Relaxed structures: amorphous Ge31Si9Te43S17

A learned potential made each cell by melting and quenching, and DFT then relaxed it at 0 K.

A cell of the glass, with its volume free (31 Ge, 17 S, 9 Si and 43 Te atoms), relaxed in r2SCAN+rVV10:
100
Lattice="14.5655 0 0 0 14.5655 0 0 0 14.5655" pbc="T T T"
Ge 5.689 5.428 0.042
Si 9.853 14.036 0.669
Te 4.803 14.307 0.908
Si 9.753 8.441 1.057
Ge 12.664 10.265 1.112
Si 0.529 12.153 1.074
Ge 7.735 5.604 1.456
S 0.739 14.244 1.544
Te 0.411 4.397 1.559
Si 11.61 7.092 1.551
S 11.7 14.009 1.698
Te 11.467 4.604 1.805
Te 3.078 7.688 1.84
S 10.461 10.354 1.776
Ge 4.104 11.969 1.913
Ge 0.512 7.01 2.158
S 8.199 7.682 2.345
S 8.521 13.951 2.319
Te 6.004 10.268 2.354
Te 3.623 3.575 2.696
Ge 4.162 1.019 3.049
Te 14.348 10.714 3.033
Te 7.828 3.718 3.188
Si 10.383 14.2 3.392
Ge 1.976 14.428 3.444
S 12.155 7.598 3.552
Te 2.687 12.037 4.17
S 10.806 1.508 4.3
Ge 10.789 5.762 4.278
Te 5.143 6.797 4.414
Ge 1.588 3.948 4.652
Te 6.116 0.956 4.82
Ge 5.578 4.044 4.83
Ge 6.577 11.227 4.81
Te 0.398 1.313 4.903
Te 1.287 7.205 4.86
Te 10.704 12.574 5.232
Te 8.52 9.521 5.642
Te 12.755 4.333 5.842
Ge 5.235 13.295 5.996
Ge 11.815 0.314 6.123
Ge 6.548 7.945 6.355
Ge 13.998 6.54 6.592
Ge 3.332 6.526 6.662
Te 4.795 9.944 6.737
Te 14.522 12.605 6.669
Te 3.228 3.839 6.793
Te 12.32 8.511 6.832
Ge 6.973 4.435 7.23
Te 9.216 5.934 7.179
Te 9.632 1.754 7.301
Ge 0.585 0.492 7.548
Te 3.351 0.326 7.609
Te 7.26 13.288 7.77
Ge 11.121 4.202 8.176
S 1.222 9.863 8.427
Te 5.751 6.482 8.515
Te 0.829 5.944 8.75
Ge 6.307 11.068 8.659
Si 0.017 11.566 8.93
Te 6.42 2.718 9.361
Ge 12.547 8.566 9.413
Ge 8.596 6.845 9.746
Ge 8.775 1.622 9.766
Ge 0.37 8.281 9.814
Te 8.314 9.745 9.827
Ge 3.254 13.641 9.887
Te 12.277 11.085 9.957
S 13.341 2.853 10.344
Te 11.313 6.631 10.527
Ge 2.531 2.305 10.623
Ge 3.803 8.82 10.739
Te 4.65 11.506 10.697
Te 0.828 13.177 10.721
S 8.236 14.355 10.999
S 9.815 3.127 11.108
Te 3.601 4.862 11.072
S 11.625 0.094 11.428
Si 11.699 2.207 11.546
Te 4.415 0.611 11.614
Ge 5.949 3.946 11.733
Te 1.472 8.878 12.064
Si 14.051 3.438 12.297
S 0.205 5.403 12.409
Te 7.282 6.104 12.443
Ge 7.504 10.377 12.448
Si 9.761 14.401 12.479
Te 1.37 1.98 13.096
Te 9.474 8.681 13.125
Te 5.167 8.935 13.097
S 12.31 2.959 13.436
S 9.782 12.601 13.62
Ge 1.916 4.641 13.843
Ge 3.585 6.704 14.01
S 9.451 1.216 14.061
Te 5.871 2.829 14.095
Te 9.474 5 14.163
S 13.48 11.861 14.252
Te 13.239 8.016 14.4
Te 2.563 11.204 14.493

A cell of the glass, with its volume free (31 Ge, 17 S, 9 Si and 43 Te atoms), relaxed in r2SCAN+rVV10:
100
Lattice="14.7015 0 0 0 14.7015 0 0 0 14.7015" pbc="T T T"
Ge 9.202 12.959 0.008
Ge 14.474 12.325 0.328
Te 6.953 10.848 0.375
Te 2.896 11.384 0.71
Te 8.451 3.227 0.847
Si 0.072 2.562 0.889
S 7.914 7.153 1.009
Ge 1.573 7.638 1.035
Si 9.343 5.511 1.124
S 2.179 2.475 1.192
S 14.318 0.521 1.251
Si 12.206 0.137 1.42
Te 7.428 14.327 1.628
Te 13.898 8.309 1.79
Te 12.339 12.439 1.985
S 13.749 3.864 2.239
Si 8.925 7.616 2.819
S 10.397 9.158 2.754
S 11.29 1.386 2.887
Te 3.382 8.017 3.011
S 9.902 5.775 3.188
Te 3.415 13.776 3.356
Te 4.538 1.593 3.687
Si 12.931 2.495 3.709
Te 8.986 12.148 3.881
Te 5.878 4.733 4.031
S 7.64 8.405 4.321
Si 9.313 9.761 4.496
S 12.687 10.659 4.719
Ge 3.677 6.005 4.789
Te 1.629 4.377 4.899
Te 14.561 1.108 4.986
Te 0.939 8.514 5.009
Ge 0.21 11.254 5.01
Te 8.332 1.024 5.207
S 12.008 3.722 5.151
Ge 4.901 12.975 5.327
Ge 7.399 13.317 5.601
Te 4.958 10.413 5.747
Ge 4.377 1.745 6.281
Te 7.383 4.75 6.35
S 10.066 9.176 6.422
Si 12.15 9.648 6.459
Ge 2.914 9.102 6.71
Ge 12.997 2.399 6.779
Te 13.461 7.477 6.843
Ge 6.762 2.25 6.867
Te 11.307 14.697 7.031
Te 4.368 7.015 7.142
Te 2.739 3.536 7.254
Te 3.884 14.177 7.413
Si 14.559 11.365 7.509
Te 7.829 12.315 7.95
S 12.588 10.816 8.19
Te 10.207 4.232 8.389
S 0.129 13.324 8.391
Te 1.698 10.036 8.841
Ge 10.146 7.079 8.879
Si 12.94 14.212 8.937
Ge 9.454 14.134 8.985
Te 7.355 1.295 9.288
Te 0.894 5.638 9.444
Ge 14.392 8.052 9.491
Te 14.058 1.7 9.681
Te 7.485 6.995 9.835
Te 4.652 3.865 10.182
Te 9.49 10.07 10.223
Ge 8.54 3.496 10.319
Ge 12.183 3.976 10.371
Te 11.531 13.269 10.855
Ge 2.961 5.664 11.007
S 3.916 7.696 10.978
Te 11.704 6.865 11.125
Ge 11.938 9.836 11.263
Ge 6.835 4.966 11.532
Te 5.016 11.315 11.53
Te 10.458 2.345 11.73
Ge 8.496 8.343 11.934
Ge 14.691 0.845 12.107
Te 2.551 0.537 12.271
Te 0.488 9.176 12.439
Te 14.025 13.02 12.382
Te 8.031 14.011 12.45
Ge 9.61 6.009 12.585
Ge 6.487 9.56 12.819
Ge 4.524 8.11 13.125
Te 14.118 3.169 13.213
Ge 2.677 5.002 13.377
Ge 2.973 2.571 13.764
Te 11.141 9.978 13.765
Te 5.53 2.353 13.926
Ge 4.995 12.275 13.982
Ge 2.509 9.193 14.072
Ge 6.156 14.53 14.135
S 11.014 0.333 14.396
Ge 10.915 2.777 14.507
Te 4.855 5.894 14.486
S 10.942 5.98 14.504
Ge 13.648 9.993 14.457
S 0.968 5.737 14.656

A cell of the glass, with its volume free (31 Ge, 17 S, 9 Si and 43 Te atoms), relaxed in r2SCAN+rVV10:
100
Lattice="14.6306 0 0 0 14.6306 0 0 0 14.6306" pbc="T T T"
Te 11.361 9.549 0.009
Ge 10.588 13.202 0.508
Te 11.728 5.246 1.043
Ge 12.867 7.623 0.964
Ge 8.916 2.001 1.092
Te 3.961 1.432 1.247
Te 6.685 5.134 1.442
Te 3.412 10.574 1.44
Ge 1.825 2.908 1.463
Te 3.074 6.87 1.528
Te 11.038 0.765 2.074
Ge 9.935 9.957 2.136
Te 8.643 12.181 2.099
S 8.734 8.018 2.193
Te 14.471 1.578 2.482
Ge 5.63 3.017 2.528
Ge 13.235 3.894 2.796
Ge 1.076 11.29 2.782
Ge 2.363 4.813 2.907
Te 7.444 1.299 3.144
Te 13.118 12.41 3.445
Te 1.848 13.773 3.426
Te 13.425 8.203 3.488
Ge 11.773 10.193 3.73
Te 5.473 12.176 3.854
Si 7.739 7.943 4.072
Te 5.238 8.059 4.12
Te 0.272 5.19 4.366
Te 11.279 3.492 4.504
Te 4.186 3.866 4.591
Te 1.84 9.768 4.934
Te 10.94 13.94 4.991
Te 8.092 5.657 5.172
Te 8.114 9.928 5.577
Ge 3.698 11.47 5.643
Te 7.229 13.4 5.72
Ge 5.426 6.08 5.939
Ge 10.696 10.105 5.937
Si 11.985 1.559 5.973
Ge 2.206 13.344 5.963
Ge 14.137 10.532 6.529
S 3.223 0.622 6.563
S 13.995 1.542 6.671
Te 11.471 7.682 6.747
S 1.688 6.597 7.216
Ge 8.765 7.236 7.371
Te 11.149 12.205 7.409
S 13.421 4.786 7.701
Te 0.439 12.729 7.691
S 11.031 2.08 7.821
Te 4.652 10.738 7.919
Ge 5.935 13.029 7.944
Si 13.053 2.73 8.237
S 1.93 3.25 8.173
Si 4.333 0.163 8.311
Si 0.829 5.089 8.424
S 5.321 2.061 8.706
Te 9.14 5.022 8.959
Te 14.401 9.422 9.094
Ge 2.043 7.667 9.3
Ge 12.145 8.052 9.311
Ge 3.647 3.358 9.638
Te 7.217 8.781 9.612
Te 4.593 5.803 9.822
Te 7.576 12.963 9.971
S 3.443 14.054 10.057
S 13.674 2.451 10.203
Te 11.076 10.206 10.28
Ge 11.297 5.845 10.362
S 0.81 5.908 10.364
S 11.211 14.131 10.924
Ge 4.957 9.341 11.027
Ge 7.461 6.008 11.069
S 0.251 14.235 11.186
Ge 5.183 0.515 11.3
Ge 9.067 9.094 11.416
S 10.344 2.952 11.628
Ge 12.544 3.927 11.679
Ge 6.284 11.454 11.738
Te 3.181 2.359 12.017
Te 2.211 10.875 11.965
Si 12.974 14.036 12.103
Si 10.754 1.052 12.358
Te 7.062 3.452 12.426
Ge 4.037 5.994 12.519
Te 9.914 6.809 12.462
Si 0.644 12.705 12.619
S 13.269 12.163 13.081
Te 5.629 7.943 13.245
Te 8.286 10.696 13.281
S 12.573 0.997 13.481
Te 5.313 13.221 13.55
Te 8.752 0.15 13.684
Ge 4.744 3.894 13.718
Te 14.587 8.088 13.671
Ge 1.856 6.278 13.884
Si 3.135 12.016 14.042
Te 0.586 3.995 14.098
S 1.619 13.501 14.366
Ge 8.664 4.288 14.501

A cell of the glass, with its volume free (31 Ge, 17 S, 9 Si and 43 Te atoms), relaxed in r2SCAN+rVV10:
100
Lattice="14.5633 0 0 0 14.5633 0 0 0 14.5633" pbc="T T T"
Ge 13.5 2.406 0.048
Ge 6.041 10.51 0.073
Te 5.221 2.474 0.173
Ge 8.664 13.364 0.285
Te 14.357 4.834 0.461
Te 10.265 8.492 0.471
Ge 13.273 13.1 0.689
Te 5.252 12.84 1.086
Ge 2.936 1.849 1.159
Te 9.592 1.242 1.295
Te 3.479 6.022 1.399
Ge 12.782 8.787 1.507
Ge 1.839 4.024 1.887
Ge 1.688 7.875 1.878
Te 14.037 0.748 2.017
Te 7.825 4.863 1.975
Te 6.996 8.962 1.974
Ge 12.522 6.384 2.425
Te 12.875 11.301 2.619
Te 2.743 10.136 2.798
Ge 10.156 10.291 2.82
Te 8.781 12.694 2.944
Te 11.701 3.735 3.007
Te 3.315 0.298 3.24
Ge 11.026 14.291 3.165
Ge 5.037 9.317 3.666
S 7.048 1.443 3.824
Ge 9.628 5.178 3.832
Te 0.073 7.288 3.859
Si 7.025 3.598 3.974
Te 1.348 3.26 4.324
Te 10.744 7.455 4.3
S 4.916 3.809 4.354
Si 5.041 1.679 4.494
S 4.714 7.239 4.508
Ge 12.917 2.524 5.149
Te 10.453 1.139 5.465
S 8.35 4.327 5.492
Ge 5.728 10.681 5.664
S 4.424 12.541 5.672
Ge 1.162 5.448 5.884
Te 10.45 11.374 5.912
Te 13.848 13.446 5.959
S 7.641 8.026 6.056
Si 5.562 7.643 6.407
Te 12.965 5.06 6.479
S 7.632 13.747 6.487
S 4.755 1.254 6.587
Ge 7.925 11.507 6.647
Si 5.544 13.861 6.912
Te 13.474 9.071 6.976
Ge 0.337 1.491 7.245
Ge 11.419 13.798 7.194
S 4.746 9.422 7.255
S 5.214 5.948 7.619
S 1.89 11.114 8.005
Si 0.335 12.599 8.121
Te 10.386 6.836 8.229
Te 1.916 3.755 8.314
Ge 8.19 8.14 8.266
Ge 11.499 10.219 8.35
S 1.961 7.574 8.41
Te 8.355 1.912 8.587
Si 0.792 9.38 8.585
Ge 14.008 4.217 8.745
Te 1.676 14.551 9.008
Te 12.677 1.935 9.055
Te 8.009 10.622 9.093
Ge 6.403 6.799 9.346
Te 5.265 13.438 9.374
Te 13.041 12.053 9.705
Ge 6.441 1.099 10.109
Ge 11.655 8.26 10.077
Si 1.197 7.263 10.382
S 5.213 8.413 10.396
Te 4.867 3.162 10.508
Te 9.139 3.638 10.685
S 0.537 9.273 10.736
Te 13.621 5.848 10.751
Ge 13.899 0.228 10.875
Ge 6.82 4.866 10.875
S 9.744 8.283 11.412
Te 2.631 6.02 12.017
Te 11.209 0.389 12.149
Si 4.707 7.493 12.218
Te 7.567 0.297 12.361
S 3.611 14.4 12.376
Te 0.603 2.161 12.497
S 11.511 11.164 12.587
Te 7.718 10.968 12.723
Si 9.939 9.768 12.917
Te 6.586 6.107 13.172
Te 10.66 4.735 13.408
Ge 5.388 0.09 13.719
Te 3.89 9.385 13.66
Ge 1.993 0.36 13.877
Ge 11.115 2.323 13.977
Te 0.944 12.526 13.992
Ge 11.075 12.986 13.983
Te 0.228 8.659 14.362

A cell of the glass, with its volume free (31 Ge, 17 S, 9 Si and 43 Te atoms), relaxed in r2SCAN+rVV10:
100
Lattice="14.4719 0 0 0 14.4719 0 0 0 14.4719" pbc="T T T"
Ge 5.453 9.428 0.144
Ge 8.591 2.873 0.223
S 11.695 7.291 0.213
Si 11.265 5.202 0.522
Te 7.861 8.116 0.522
Ge 6.606 14.012 0.522
Te 13.026 10.685 0.928
Ge 14.453 12.854 1.293
Te 13.388 4.102 1.411
S 8.597 13.422 1.629
Te 2.358 11.916 1.8
Te 4.27 7.165 1.939
S 9.752 5.106 2.018
Ge 6.763 5.996 1.964
Ge 3.915 14.141 1.966
Te 6.236 2.465 2.514
Te 2.767 4.913 2.581
Te 5.9 11.006 2.574
Te 2.055 1.335 2.995
Ge 8.564 10.222 3.096
Te 13.04 14.222 3.134
Si 8.099 13.556 3.712
Ge 3.968 2.907 3.778
Te 1.247 8.406 3.827
Ge 11.056 4.431 3.905
Ge 5.626 13.532 4.061
Te 11.68 7.035 4.239
S 9.24 0.77 4.504
Ge 7.55 2.175 4.719
Ge 5.087 9.625 4.726
S 9.128 11.952 4.699
S 13.012 10.607 4.766
Te 7.482 8.449 4.99
Ge 3.504 7.547 5.163
Te 0.772 4.565 5.317
Ge 14.025 6.868 5.283
Ge 13.542 12.774 5.279
Te 8.56 4.441 5.535
Si 0.525 10.255 5.454
Te 1.65 12.473 5.538
S 6.143 1.082 6.126
Si 4.392 2.359 6.128
Te 5.203 11.921 6.176
S 2.744 1.099 6.589
Te 12.052 2.098 6.563
Ge 7.89 10.806 6.756
S 2.901 8.374 7.282
S 4.804 4.014 7.398
S 13.891 7.576 7.434
Si 0.919 9.116 7.437
Ge 10.002 3.367 7.54
Te 13.698 4.039 7.592
Te 10.311 9.32 7.627
Te 12.497 12.849 7.699
Ge 14.232 0.415 8.235
Te 10.95 5.544 8.538
Te 6.003 9.231 8.452
Si 2.797 0.971 8.766
Ge 8.367 8.223 8.959
S 0.795 10.257 9.183
Te 8.245 12.712 9.153
Te 8.621 2.077 9.284
Si 4.349 3.08 9.328
Te 8.197 5.68 9.338
S 1.604 13.834 9.333
S 4.842 0.994 9.388
S 2.22 2.901 9.491
Ge 10.607 0.241 9.791
Ge 4.855 6.344 9.806
Ge 10.315 11.006 9.893
Ge 2.833 9.519 10.134
S 4.466 12.118 10.144
Te 2.102 6.667 10.164
Te 12.835 1.821 10.325
Ge 6.577 11.059 10.356
S 5.257 4.179 10.817
Te 8.704 9.28 11.329
Te 12.554 9.018 11.513
Te 13.418 5.337 11.65
Te 13.802 12.607 11.65
Te 5.053 7.501 12.291
Ge 3.845 12.207 12.294
Ge 10.11 14.432 12.329
Ge 2.624 6.369 12.704
Te 7.669 0.925 12.831
Ge 7.674 6.366 12.795
Te 2.313 10.218 12.803
Ge 13.551 1.56 12.879
Te 10.105 4.292 12.932
Si 12.356 11.077 13.01
Te 2.953 0.102 13.094
Te 9.919 11.895 13.106
Si 13.254 7.297 13.207
Te 2.557 3.809 13.33
Te 6.298 11.767 13.27
Ge 14.442 3.774 13.492
Ge 0.401 14.059 13.532
Te 6.347 4.436 14.192
Te 11.517 0.9 14.34
Te 0.964 7.539 14.455

A cell of the glass, with its volume free (31 Ge, 17 S, 9 Si and 43 Te atoms), relaxed in r2SCAN+rVV10:
100
Lattice="14.6014 0 0 0 14.6014 0 0 0 14.6014" pbc="T T T"
S 6.696 9.6 0.01
Te 13.455 3.193 0.088
S 2.17 9.152 0.339
S 3.862 12.014 0.34
Te 10.801 11.493 0.389
Ge 6.515 5.744 0.503
Si 0.148 8.362 0.566
Te 7.022 3.187 0.69
Te 3.945 6.014 0.723
Te 11.103 6.675 0.669
S 0.487 12.389 0.862
Si 5.537 10.986 1.19
Si 2.138 11.1 1.195
Te 6.905 12.978 1.732
Te 2.77 2.092 1.96
Si 7.024 8.831 1.986
S 12.579 14.534 1.951
Si 8.965 11.616 2.139
Ge 14.447 4.521 2.328
S 7.424 6.781 2.298
Si 11.724 12.639 2.445
S 14.07 8.29 2.539
Ge 11.889 4.972 2.595
S 5.188 9.636 2.815
Te 10.088 3.205 2.915
S 8.745 9.644 2.945
Si 0.309 12.261 3.008
S 2.065 11.038 3.345
S 13.05 11.43 3.618
Ge 1.558 8.222 3.675
S 9.964 12.75 3.65
Si 13.361 0.417 3.904
Ge 3.31 3.428 4.142
S 0.653 13.992 4.156
Te 14.193 2.728 4.327
Te 5.765 4.247 4.648
Te 1.667 5.4 4.954
Te 7.391 0.489 5.14
Te 11.657 6.366 5.062
Ge 11.332 3.022 5.46
S 0.344 8.962 5.597
Te 11.664 0.303 5.74
Te 7.823 7.363 5.78
Te 3.225 1.428 5.855
Te 4.224 8.351 5.958
Te 6.958 11.063 5.973
Ge 5.708 2.158 6.225
Ge 9.607 5.79 6.78
Ge 13.817 6.094 6.752
Te 10.89 10.033 6.761
Ge 3.647 5.814 6.87
Si 1.969 9.02 6.917
Te 8.951 3.359 7.017
Ge 7.203 13.364 7.061
Ge 8.381 9.338 7.406
Te 13.343 12.674 7.803
Ge 12.322 8.003 7.912
S 2.212 10.89 7.904
Te 12.853 4.007 8.093
Te 9.557 13.64 8.339
Te 4.955 13.889 8.348
Ge 0.878 3.532 8.543
Ge 5.854 1.758 8.738
Te 2.04 7.253 8.766
Te 0.731 0.826 8.863
Ge 4.46 8.716 8.886
Ge 11.3 11.457 9.124
Te 10.251 6.82 9.171
Ge 0.317 11.194 9.167
Te 6.267 6.711 9.31
Te 3.973 3.147 9.948
Ge 8.115 8.705 9.901
Te 13.365 9.266 10.086
Te 5.976 10.835 10.435
Ge 3.235 0.624 10.691
Ge 7.291 1.188 10.724
Ge 8.796 13.862 10.814
Ge 13.923 0.518 11.057
Te 11.808 2.042 11.063
Te 0.929 4.742 11.155
Te 12.866 5.655 11.319
Te 8.379 3.445 11.355
Te 1.332 11.816 11.502
Ge 5.186 6.539 11.82
Te 4.333 9.156 11.919
Te 12.836 12.923 12.07
Ge 0.766 9.138 12.186
Te 8.032 11.768 12.152
Ge 10.741 14.563 12.169
Te 5.556 0.667 12.629
Te 1.391 0.777 12.832
Ge 5.667 3.37 12.787
Te 7.618 6.673 12.964
Ge 1.278 3.348 13.445
S 13.588 9.391 13.745
Ge 9.472 3.209 13.935
Ge 13.053 5.712 13.909
Te 9.514 0.548 14.357
S 0.57 6.404 14.408
Ge 3.613 3.533 14.499
